Relaxed crystal structures

Mn3PbN (Pm-3m), relaxed in r2SCAN:
{"group": "Pm-3m", "cell": {"a": 4.184}, "sites": [["Mn", "3c", 0, 0.5, 0.5], ["Pb", "1a", 0, 0, 0], ["N", "1b", 0.5, 0.5, 0.5]]}
